Relaxed structures from a DFT study of interstitial Cl in a stack of amorphous SiO2 between Ru(0001) electrodes with 1.1 more O per nm²

They can include metastable forms and reference structures, such as a clean host or a free molecule. Learned potentials proposed many of the starting structures, and made any amorphous part.

A periodic cell (ClO74Ru75Si36), relaxed in r2SCAN:
186
Lattice="9.7515 0 0 0.3751 9.7442 0 0.5397 -0.2174 29.5115" pbc="T T T"
Ru 9.442 0.494 0.039
Ru 7.552 2.511 0.024
Ru 3.076 3.817 0.013
Ru 5.698 4.449 0.027
Ru 1.236 5.755 0.027
Ru 3.772 6.335 0
Ru 6.452 7.005 0.041
Ru 9.078 7.692 0.048
Ru 4.577 8.924 0.036
Ru 1.937 8.368 0.075
Ru 7.199 9.61 0.052
Ru 6.431 1.414 2.04
Ru 1.933 2.713 2.035
Ru 4.555 3.35 2.049
Ru 1.181 0.125 2.085
Ru 3.804 0.762 2.05
Ru 9.068 2.053 2.072
Ru 7.186 4.009 2.066
Ru 9.813 4.651 2.071
Ru 2.69 5.299 2.094
Ru 5.317 5.955 2.059
Ru 7.929 6.605 2.073
Ru 0.777 7.232 2.111
Ru 3.453 7.89 2.1
Ru 6.076 8.546 2.091
Ru 8.699 9.198 2.087
Ru 9.442 0.552 4.216
Ru 2.336 1.205 4.213
Ru 4.952 1.842 4.21
Ru 7.568 2.491 4.223
Ru 0.444 3.139 4.226
Ru 3.073 3.785 4.22
Ru 5.696 4.441 4.211
Ru 8.326 5.088 4.218
Ru 1.195 5.728 4.218
Ru 3.833 6.386 4.219
Ru 6.447 7.035 4.236
Ru 9.072 7.689 4.239
Ru 1.943 8.336 4.217
Ru 4.576 8.997 4.213
Ru 7.194 9.647 4.224
Ru 1.196 0.111 6.358
Ru 3.812 0.763 6.368
Ru 6.44 1.412 6.356
Ru 9.076 2.066 6.366
Ru 1.937 2.71 6.363
Ru 4.561 3.361 6.378
Ru 7.197 4.012 6.363
Ru 9.819 4.66 6.368
Ru 2.694 5.309 6.378
Ru 5.311 5.955 6.373
Ru 7.954 6.585 6.357
Ru 0.835 7.258 6.352
Ru 3.443 7.91 6.362
Ru 6.062 8.552 6.371
Ru 8.699 9.206 6.362
Ru 9.506 0.552 8.398
Ru 2.312 1.208 8.419
Ru 4.934 1.85 8.432
Ru 7.561 2.482 8.414
Ru 0.482 3.133 8.42
Ru 3.043 3.802 8.417
Ru 5.662 4.472 8.405
Ru 8.312 5.056 8.445
Ru 1.242 5.748 8.416
Ru 3.807 6.39 8.424
Ru 6.483 7.074 8.426
Ru 9.048 7.72 8.406
Ru 1.945 8.353 8.421
Ru 4.51 8.957 8.41
Ru 7.189 9.675 8.416
O 7.808 7.748 10.088
Cl 6.415 1.534 10.383
O 8.108 5.125 10.422
Si 8.097 6.548 11.172
O 9.555 6.801 11.875
O 6.877 6.634 12.239
O 5.535 8.902 12.637
O 2.713 0.543 12.857
O 4.311 6.516 13
Si 5.717 7.329 13.094
O 1.841 5.612 13.17
Si 0.723 6.81 13.193
O 1.536 8.196 13.37
Si 4.222 0.198 13.457
O 4.97 1.569 13.897
Si 3.318 5.572 13.874
O 4.052 4.122 14.001
Si 2.4 9.348 14.052
O 9.439 6.779 14.442
O 6.191 7.289 14.627
O 0.423 2.726 14.728
O 3.907 9.012 14.657
Si 4.388 2.777 14.846
O 7.979 4.457 14.753
O 1.197 0.356 15.221
O 2.995 2.25 15.439
O 3.003 6.134 15.367
Si 8.705 5.803 15.467
Si 9.049 3.52 15.562
Si 1.465 1.893 15.673
O 5.406 3.009 16.089
O 9.783 4.851 16.238
Si 6.291 7.236 16.22
O 7.736 6.561 16.495
O 8.503 2.528 16.749
Si 3.471 6.534 16.846
O 6.291 8.733 16.806
O 5.098 6.361 16.893
O 1.198 2.294 17.232
O 3.134 8.083 17.205
Si 5.637 2.734 17.678
O 6.313 1.286 17.974
Si 9.549 2.584 18.032
O 2.692 5.682 18.001
Si 6.211 9.516 18.212
O 4.192 2.831 18.405
O 6.592 3.833 18.353
O 4.317 -0.127 18.742
O 9.207 4.015 18.736
Si 3.414 8.655 18.697
O 2.147 9.518 19.127
O 9.589 1.512 19.247
Si 7.732 4.446 19.299
O 7.413 6.026 19.321
O 7.053 8.698 19.313
Si 2.825 5.991 19.611
O 3.715 7.365 19.664
Si 3.646 3.068 19.902
Si 1.201 1.003 19.993
O 2.262 2.238 20.104
Si 7.557 7.414 20.131
O 3.44 4.642 20.222
O 9.123 7.634 20.385
O 1.552 6.341 20.527
O 7.715 3.847 20.807
O 4.807 2.659 20.969
O 0.842 0.384 21.425
Si 10.063 6.833 21.421
O 6.797 7.233 21.556
O 9.375 5.507 22.049
Si 8.49 4.159 22.184
O 3.604 1.033 22.477
Si 4.667 2.254 22.517
O 10.28 7.883 22.637
O 9.409 2.913 22.691
Si 1.288 9.311 22.808
Si 6.705 7.876 23.034
O 7.76 9.137 23.093
O 5.997 1.635 23.185
O 5.229 8.497 23.228
O 7.344 4.36 23.298
O 2.708 8.729 23.298
O 4.148 3.498 23.425
Si 4.055 9.54 23.515
O 0.545 0.704 23.921
Si 6.949 0.647 24.038
Si 9.517 2.116 24.112
O 6.945 6.764 24.192
O 8.068 1.627 24.632
Si 7.06 5.204 24.637
Si 4.196 4.128 24.918
O 3.792 0.526 24.956
O 3.248 5.412 25.085
O 10.113 3.126 25.237
O 6.278 -0.153 25.262
O 5.699 4.603 25.282
O 8.233 4.975 25.716
O 3.628 2.992 25.965
Si 9.631 4.34 26.244
O 0.932 5.58 26.213
Si 3.811 1.435 26.279
O 2.709 7.678 26.307
Si 2.475 6.053 26.365
Si 5.959 -0.188 26.831
O 5.261 1.31 27.082
O 2.718 0.616 27.197
O 5.046 8.57 27.226
Si 3.333 8.668 27.468
O 7.685 9.223 27.577
O 9.466 3.742 27.749
O 3.046 5.468 27.783
Ru 2.806 0.98 29.503
Ru 5.455 1.645 29.482
Ru 0.929 2.945 29.506
Ru 8.861 4.845 29.501
